Relaxed surfaces of TaHf5C6 (C2/m)

Miller indices refer to the conventional cell with roughly a = 5.6 Å, b = 9.8 Å, c = 5.6 Å, beta = 109.5°. A slab's termination, or an adsorbate's site, needn't be the most stable one. Unless it was free, the lattice is the bulk crystal's, which may come from another functional.

A (10-1) slab (30 C, 25 Hf and 5 Ta atoms), relaxed in r2SCAN:
60
Lattice="6.5131 0 0 0 9.77 0 0 0 24.287" pbc="T T F"
C 3.251 0 7.513
C 3.293 3.298 7.541
C 6.478 3.295 7.533
C 3.293 6.472 7.541
C 6.478 6.475 7.533
C 0.006 0 7.585
Hf 1.629 1.632 7.614
Hf 4.886 1.641 7.615
Hf 1.63 4.885 7.634
Hf 1.629 8.138 7.614
Hf 4.886 8.129 7.615
Ta 4.885 4.885 7.73
C 1.605 1.606 9.815
C 4.911 1.602 9.821
C 4.884 4.885 9.798
C 1.605 8.164 9.815
C 4.911 8.168 9.821
Hf 3.259 0 9.866
Ta 6.511 0 9.857
Hf 0.011 3.247 9.878
Hf 3.247 3.24 9.877
C 1.631 4.885 9.863
Hf 0.011 6.523 9.878
Hf 3.247 6.53 9.877
C 6.512 0 12.106
Hf 1.629 1.618 12.144
Hf 4.886 1.627 12.144
C 0.025 3.281 12.143
C 3.233 3.281 12.144
Ta 1.629 4.885 12.144
Hf 4.886 4.885 12.144
C 0.025 6.489 12.143
C 3.233 6.489 12.144
Hf 4.886 8.143 12.144
Hf 1.629 8.152 12.144
C 3.259 0 12.181
Ta 3.26 0 14.43
Hf 6.512 0 14.421
Hf 0.011 3.24 14.41
Hf 3.247 3.247 14.409
C 1.627 4.885 14.424
Hf 0.011 6.53 14.41
Hf 3.247 6.523 14.409
C 1.653 1.606 14.472
C 4.86 1.602 14.466
C 4.887 4.885 14.489
C 1.653 8.164 14.472
C 4.86 8.168 14.466
Ta 4.886 4.885 16.557
C 3.252 0 16.702
Hf 1.629 1.632 16.673
Hf 4.885 1.641 16.672
C 6.478 3.298 16.746
Hf 1.628 4.885 16.653
C 6.478 6.472 16.746
Hf 1.629 8.138 16.673
Hf 4.885 8.129 16.672
C 0.007 0 16.774
C 3.293 3.295 16.754
C 3.293 6.475 16.754

A (131) slab (30 C, 25 Hf and 5 Ta atoms), relaxed in r2SCAN:
60
Lattice="7.2817 0 0 2.9122 8.7405 0 0 0 24.2864" pbc="T T F"
C 5.084 0.679 7.539
C 0.727 2.184 7.514
C 6.563 5.149 7.544
C 9.417 6.573 7.535
C 5.148 7.992 7.542
Hf 2.918 1.444 7.617
Hf 5.824 2.915 7.613
C 3.643 3.645 7.581
Hf 8.732 4.384 7.616
Hf 4.382 5.834 7.622
Hf 10.182 8.733 7.627
Ta 7.283 7.283 7.73
C 2.92 1.491 9.822
C 5.793 2.925 9.816
C 1.492 4.358 9.821
C 4.358 5.795 9.822
C 7.283 7.284 9.799
C 0.003 0 9.855
Hf 5.102 0.743 9.876
Hf 8.008 2.186 9.86
Ta 3.635 3.642 9.859
Hf 6.553 5.083 9.882
Hf 2.199 6.55 9.879
Hf 5.083 8.019 9.877
Ta 0 0 12.143
C 5.131 0.716 12.141
Hf 2.914 1.458 12.136
C 0.72 2.152 12.14
Hf 5.824 2.916 12.145
C 3.64 3.642 12.104
Hf 1.456 4.37 12.143
Hf 4.37 5.825 12.141
C 9.474 6.589 12.146
C 5.063 8.024 12.145
C 6.554 5.099 12.183
Hf 7.279 7.283 12.15
C 7.279 0 14.431
Hf 5.111 0.721 14.409
Hf 7.995 2.191 14.408
Hf 3.641 3.657 14.404
Ta 6.559 5.099 14.427
Hf 2.185 6.554 14.426
Hf 5.092 7.997 14.411
C 2.911 1.457 14.488
C 5.836 2.945 14.464
C 8.702 4.383 14.465
C 4.401 5.816 14.47
C 7.274 7.249 14.465
Ta 2.911 1.457 16.557
Hf 0.011 0.007 16.659
C 5.046 0.748 16.745
Hf 5.812 2.907 16.664
C 3.631 3.592 16.742
Hf 1.462 4.357 16.67
C 6.551 5.096 16.705
Hf 4.37 5.826 16.673
Hf 7.276 7.296 16.669
C 5.11 8.062 16.748
C 0.777 2.167 16.751
C 2.185 6.557 16.773
